Relaxed structures from a DFT study of Ruddlesden-Popper Sr4Ti3O10; (001) film at -2% biaxial strain

They can include metastable forms, forms that only their symmetry keeps from distorting, and reference structures, such as a clean host or a free molecule. Many lattices were held, and may come from another functional. Learned potentials proposed many of the starting structures, and made any amorphous part.

A crystal, started in the Ruddlesden–Popper n = 3 structure (Sr4Ti3O10), relaxed in LDA while clamped as a (001) film:
{"group": "Cmce", "cell": {"a": 28.247, "b": 5.334, "c": 5.334}, "sites": [["O", "8d", 0.0694, 0, 0], ["O", "8d", 0.2093, 0, 0], ["O", "8f", 0, 0.211, 0.711], ["O", "16g", 0.1388, 0.2259, 0.2741], ["Sr", "8d", 0.0693, 0, 0.5], ["Sr", "8d", 0.2037, 0, 0.5], ["Ti", "4a", 0, 0, 0], ["Ti", "8d", 0.1399, 0, 0]]}
